Relaxed structures from a DFT study of CH3OH adsorbed on Mo(321)

They can include metastable forms and reference structures, such as a clean host or a free molecule. Learned potentials proposed many of the starting structures, and made any amorphous part.

A slab (CH4Mo66O), relaxed in rev-vdW-DF2 with the first 30 atoms held:
72
Lattice="9.9571 0 0 -1.9914 11.1768 0 0 0 25" pbc="T T F"
Mo 0 0 6
Mo 7.966 1.863 6
Mo 5.974 3.726 6
Mo 3.983 5.588 6
Mo 1.991 7.451 6
Mo 0 9.314 6
Mo 2.987 0.532 6.841
Mo 0.996 2.395 6.841
Mo 8.961 4.258 6.841
Mo 6.97 6.121 6.841
Mo 4.978 7.983 6.841
Mo 2.987 9.846 6.841
Mo 5.974 1.065 7.683
Mo 3.983 2.927 7.683
Mo 1.991 4.79 7.683
Mo 0 6.653 7.683
Mo 7.966 8.516 7.683
Mo 5.974 10.379 7.683
Mo 8.961 1.597 8.525
Mo 6.97 3.46 8.525
Mo 4.978 5.322 8.525
Mo 2.987 7.185 8.525
Mo 0.996 9.048 8.525
Mo -0.996 10.911 8.525
Mo 3.983 0.266 9.366
Mo 1.991 2.129 9.366
Mo 0 3.992 9.366
Mo 7.966 5.854 9.366
Mo 5.974 7.717 9.366
Mo 3.983 9.58 9.366
Mo 6.992 0.791 10.217
Mo 5 2.651 10.217
Mo 3.006 4.511 10.213
Mo 1.013 6.377 10.211
Mo -0.975 8.243 10.216
Mo 6.991 10.106 10.218
Mo 0.04 1.307 11.075
Mo 8.004 3.169 11.069
Mo 6.008 5.027 11.068
Mo 4.022 6.89 11.068
Mo 2.028 8.759 11.065
Mo 0.037 10.618 11.07
Mo 3.021 1.84 11.906
Mo 1.028 3.706 11.917
Mo -0.979 5.578 11.881
Mo 7.01 7.43 11.904
Mo 5.014 9.292 11.905
Mo 3.024 11.151 11.908
Mo 2.004 6.116 12.736
Mo 7.993 0.517 12.771
Mo 5.999 2.376 12.778
Mo 4 4.239 12.782
Mo 0.025 7.966 12.776
Mo 7.987 9.83 12.774
Mo 0.971 1.091 13.492
Mo 8.943 2.969 13.488
Mo 6.946 4.808 13.481
Mo 4.94 6.674 13.489
Mo 2.954 8.52 13.488
Mo 0.966 10.399 13.484
Mo 3.955 1.576 14.233
Mo 2.019 3.42 14.245
Mo 7.964 7.14 14.229
Mo 5.941 9.022 14.22
Mo 3.96 10.871 14.22
Mo -0.062 5.326 14.255
H 2.375 5.72 15.593
O 1.717 5.027 15.886
C 1.669 4.879 17.34
H 0.915 4.112 17.543
H 2.653 4.557 17.704
H 1.374 5.837 17.788

A slab (CH4Mo66O), relaxed in rev-vdW-DF2 with the first 30 atoms held:
72
Lattice="9.9571 0 0 -1.9914 11.1768 0 0 0 25" pbc="T T F"
Mo 0 0 6
Mo 7.966 1.863 6
Mo 5.974 3.726 6
Mo 3.983 5.588 6
Mo 1.991 7.451 6
Mo 0 9.314 6
Mo 2.987 0.532 6.841
Mo 0.996 2.395 6.841
Mo 8.961 4.258 6.841
Mo 6.97 6.121 6.841
Mo 4.978 7.983 6.841
Mo 2.987 9.846 6.841
Mo 5.974 1.065 7.683
Mo 3.983 2.927 7.683
Mo 1.991 4.79 7.683
Mo 0 6.653 7.683
Mo 7.966 8.516 7.683
Mo 5.974 10.379 7.683
Mo 8.961 1.597 8.525
Mo 6.97 3.46 8.525
Mo 4.978 5.322 8.525
Mo 2.987 7.185 8.525
Mo 0.996 9.048 8.525
Mo -0.996 10.911 8.525
Mo 3.983 0.266 9.366
Mo 1.991 2.129 9.366
Mo 0 3.992 9.366
Mo 7.966 5.854 9.366
Mo 5.974 7.717 9.366
Mo 3.983 9.58 9.366
Mo 6.991 0.787 10.217
Mo 4.998 2.648 10.216
Mo 3.009 4.513 10.214
Mo 1.018 6.378 10.216
Mo -0.974 8.243 10.218
Mo 6.993 10.103 10.216
Mo 0.042 1.302 11.072
Mo 8.006 3.163 11.067
Mo 6.012 5.026 11.07
Mo 4.022 6.892 11.068
Mo 2.03 8.755 11.069
Mo 0.043 10.62 11.073
Mo 3.029 1.838 11.906
Mo 1.026 3.708 11.899
Mo -0.957 5.567 11.903
Mo 7.005 7.43 11.906
Mo 5.018 9.288 11.904
Mo 3.016 11.154 11.909
Mo 7.995 0.511 12.776
Mo 5.995 2.37 12.777
Mo 4 4.243 12.762
Mo 2.019 6.111 12.773
Mo 0.027 7.971 12.77
Mo 7.998 9.833 12.774
Mo 0.989 1.085 13.482
Mo 8.922 2.945 13.482
Mo 6.939 4.807 13.48
Mo 4.95 6.666 13.493
Mo 2.96 8.526 13.481
Mo 0.974 10.414 13.495
Mo 1.933 3.459 14.195
Mo -0.033 5.302 14.222
Mo 7.941 7.159 14.221
Mo 5.956 9.012 14.225
Mo 3.963 10.872 14.223
Mo 4.05 1.568 14.289
H 4.737 3.663 15.615
O 4.479 2.833 16.099
H 6.484 2.448 16.602
C 5.498 2.51 17.086
H 5.225 1.538 17.512
H 5.495 3.279 17.87

A slab (CH4Mo66O), relaxed in rev-vdW-DF2 with the first 30 atoms held:
72
Lattice="9.9571 0 0 -1.9914 11.1768 0 0 0 25" pbc="T T F"
Mo 0 0 6
Mo 7.966 1.863 6
Mo 5.974 3.726 6
Mo 3.983 5.588 6
Mo 1.991 7.451 6
Mo 0 9.314 6
Mo 2.987 0.532 6.841
Mo 0.996 2.395 6.841
Mo 8.961 4.258 6.841
Mo 6.97 6.121 6.841
Mo 4.978 7.983 6.841
Mo 2.987 9.846 6.841
Mo 5.974 1.065 7.683
Mo 3.983 2.927 7.683
Mo 1.991 4.79 7.683
Mo 0 6.653 7.683
Mo 7.966 8.516 7.683
Mo 5.974 10.379 7.683
Mo 8.961 1.597 8.525
Mo 6.97 3.46 8.525
Mo 4.978 5.322 8.525
Mo 2.987 7.185 8.525
Mo 0.996 9.048 8.525
Mo -0.996 10.911 8.525
Mo 3.983 0.266 9.366
Mo 1.991 2.129 9.366
Mo 0 3.992 9.366
Mo 7.966 5.854 9.366
Mo 5.974 7.717 9.366
Mo 3.983 9.58 9.366
Mo 6.991 0.787 10.217
Mo 4.998 2.648 10.216
Mo 3.009 4.513 10.214
Mo 1.018 6.378 10.216
Mo -0.974 8.243 10.218
Mo 6.993 10.103 10.216
Mo 0.042 1.303 11.072
Mo 8.006 3.163 11.067
Mo 6.012 5.026 11.07
Mo 4.022 6.892 11.068
Mo 2.03 8.755 11.069
Mo 0.043 10.62 11.073
Mo 3.029 1.838 11.906
Mo 1.027 3.708 11.899
Mo -0.956 5.567 11.903
Mo 7.005 7.43 11.906
Mo 5.018 9.288 11.903
Mo 3.016 11.154 11.908
Mo 7.995 0.511 12.776
Mo 5.996 2.37 12.777
Mo 4 4.243 12.763
Mo 2.02 6.11 12.772
Mo 0.028 7.97 12.77
Mo 7.998 9.833 12.774
Mo 0.989 1.085 13.481
Mo 8.922 2.945 13.482
Mo 6.939 4.807 13.48
Mo 4.95 6.665 13.493
Mo 2.961 8.526 13.481
Mo 0.974 10.414 13.495
Mo 1.934 3.459 14.196
Mo -0.032 5.302 14.222
Mo 7.942 7.159 14.221
Mo 5.956 9.012 14.225
Mo 3.964 10.871 14.223
Mo 4.049 1.566 14.288
H 4.752 3.653 15.629
O 4.48 2.823 16.105
H 6.476 2.403 16.617
C 5.487 2.477 17.095
H 5.197 1.506 17.512
H 5.492 3.241 17.884

A slab (CH4Mo66O), relaxed in rev-vdW-DF2 with the first 30 atoms held:
72
Lattice="9.9571 0 0 -1.9914 11.1768 0 0 0 25" pbc="T T F"
Mo 0 0 6
Mo 7.966 1.863 6
Mo 5.974 3.726 6
Mo 3.983 5.588 6
Mo 1.991 7.451 6
Mo 0 9.314 6
Mo 2.987 0.532 6.841
Mo 0.996 2.395 6.841
Mo 8.961 4.258 6.841
Mo 6.97 6.121 6.841
Mo 4.978 7.983 6.841
Mo 2.987 9.846 6.841
Mo 5.974 1.065 7.683
Mo 3.983 2.927 7.683
Mo 1.991 4.79 7.683
Mo 0 6.653 7.683
Mo 7.966 8.516 7.683
Mo 5.974 10.379 7.683
Mo 8.961 1.597 8.525
Mo 6.97 3.46 8.525
Mo 4.978 5.322 8.525
Mo 2.987 7.185 8.525
Mo 0.996 9.048 8.525
Mo -0.996 10.911 8.525
Mo 3.983 0.266 9.366
Mo 1.991 2.129 9.366
Mo 0 3.992 9.366
Mo 7.966 5.854 9.366
Mo 5.974 7.717 9.366
Mo 3.983 9.58 9.366
Mo 6.99 0.785 10.215
Mo 5.002 2.652 10.216
Mo 3.01 4.515 10.216
Mo 1.018 6.38 10.219
Mo -0.973 8.24 10.215
Mo 6.99 10.103 10.217
Mo 0.039 1.3 11.069
Mo 8.004 3.163 11.068
Mo 6.013 5.03 11.067
Mo 4.022 6.893 11.071
Mo 2.035 8.757 11.072
Mo 0.04 10.617 11.07
Mo 3.018 1.844 11.897
Mo 1.036 3.704 11.905
Mo -0.959 5.567 11.904
Mo 7.01 7.427 11.903
Mo 5.008 9.295 11.913
Mo 3.026 11.153 11.893
Mo 7.983 0.512 12.786
Mo 5.996 2.377 12.761
Mo 4.012 4.247 12.775
Mo 2.021 6.106 12.77
Mo 0.033 7.968 12.774
Mo 7.995 9.824 12.773
Mo 0.953 1.082 13.486
Mo 8.934 2.943 13.481
Mo 6.944 4.808 13.485
Mo 4.954 6.665 13.483
Mo 2.967 8.559 13.493
Mo 0.986 10.396 13.481
Mo 3.931 1.582 14.19
Mo 1.962 3.437 14.224
Mo -0.02 5.292 14.22
Mo 7.951 7.15 14.226
Mo 5.97 9.004 14.221
Mo 4.029 10.892 14.29
H 7.445 1.209 15.791
O 6.692 0.719 16.21
H 5.576 2.498 16.388
C 5.909 1.643 17.005
H 5.045 1.083 17.38
H 6.516 2.006 17.847

A slab (CH4Mo66O), relaxed in rev-vdW-DF2 with the first 30 atoms held:
72
Lattice="9.9571 0 0 -1.9914 11.1768 0 0 0 25" pbc="T T F"
Mo 0 0 6
Mo 7.966 1.863 6
Mo 5.974 3.726 6
Mo 3.983 5.588 6
Mo 1.991 7.451 6
Mo 0 9.314 6
Mo 2.987 0.532 6.841
Mo 0.996 2.395 6.841
Mo 8.961 4.258 6.841
Mo 6.97 6.121 6.841
Mo 4.978 7.983 6.841
Mo 2.987 9.846 6.841
Mo 5.974 1.065 7.683
Mo 3.983 2.927 7.683
Mo 1.991 4.79 7.683
Mo 0 6.653 7.683
Mo 7.966 8.516 7.683
Mo 5.974 10.379 7.683
Mo 8.961 1.597 8.525
Mo 6.97 3.46 8.525
Mo 4.978 5.322 8.525
Mo 2.987 7.185 8.525
Mo 0.996 9.048 8.525
Mo -0.996 10.911 8.525
Mo 3.983 0.266 9.366
Mo 1.991 2.129 9.366
Mo 0 3.992 9.366
Mo 7.966 5.854 9.366
Mo 5.974 7.717 9.366
Mo 3.983 9.58 9.366
Mo 6.991 0.792 10.217
Mo 5 2.655 10.217
Mo 3.008 4.515 10.217
Mo 1.014 6.377 10.218
Mo -0.976 8.24 10.216
Mo 6.99 10.108 10.213
Mo 0.036 1.306 11.07
Mo 8.007 3.17 11.07
Mo 6.012 5.032 11.067
Mo 4.019 6.89 11.068
Mo 2.03 8.753 11.071
Mo 0.037 10.618 11.067
Mo 3.026 1.839 11.907
Mo 1.032 3.706 11.903
Mo -0.962 5.574 11.916
Mo 6.988 7.445 11.88
Mo 5.018 9.294 11.905
Mo 3.023 11.157 11.903
Mo 7.987 0.516 12.774
Mo 6.004 2.382 12.774
Mo 4.008 4.24 12.778
Mo 2.012 6.098 12.784
Mo 0.015 7.971 12.771
Mo 7.993 9.828 12.771
Mo 0.963 1.088 13.482
Mo 8.935 2.962 13.494
Mo 6.945 4.824 13.469
Mo 4.957 6.673 13.479
Mo 2.957 8.541 13.481
Mo 0.963 10.392 13.484
Mo 3.963 1.56 14.22
Mo 1.962 3.438 14.232
Mo 7.937 7.213 14.248
Mo 5.977 9.009 14.228
Mo 3.953 10.888 14.219
Mo 0.015 5.262 14.252
O -0.778 6.321 16.156
H 0.596 7.836 16.344
H 8.652 5.688 16.684
C 0.064 7.16 17.025
H 0.772 6.52 17.566
H -0.583 7.724 17.709
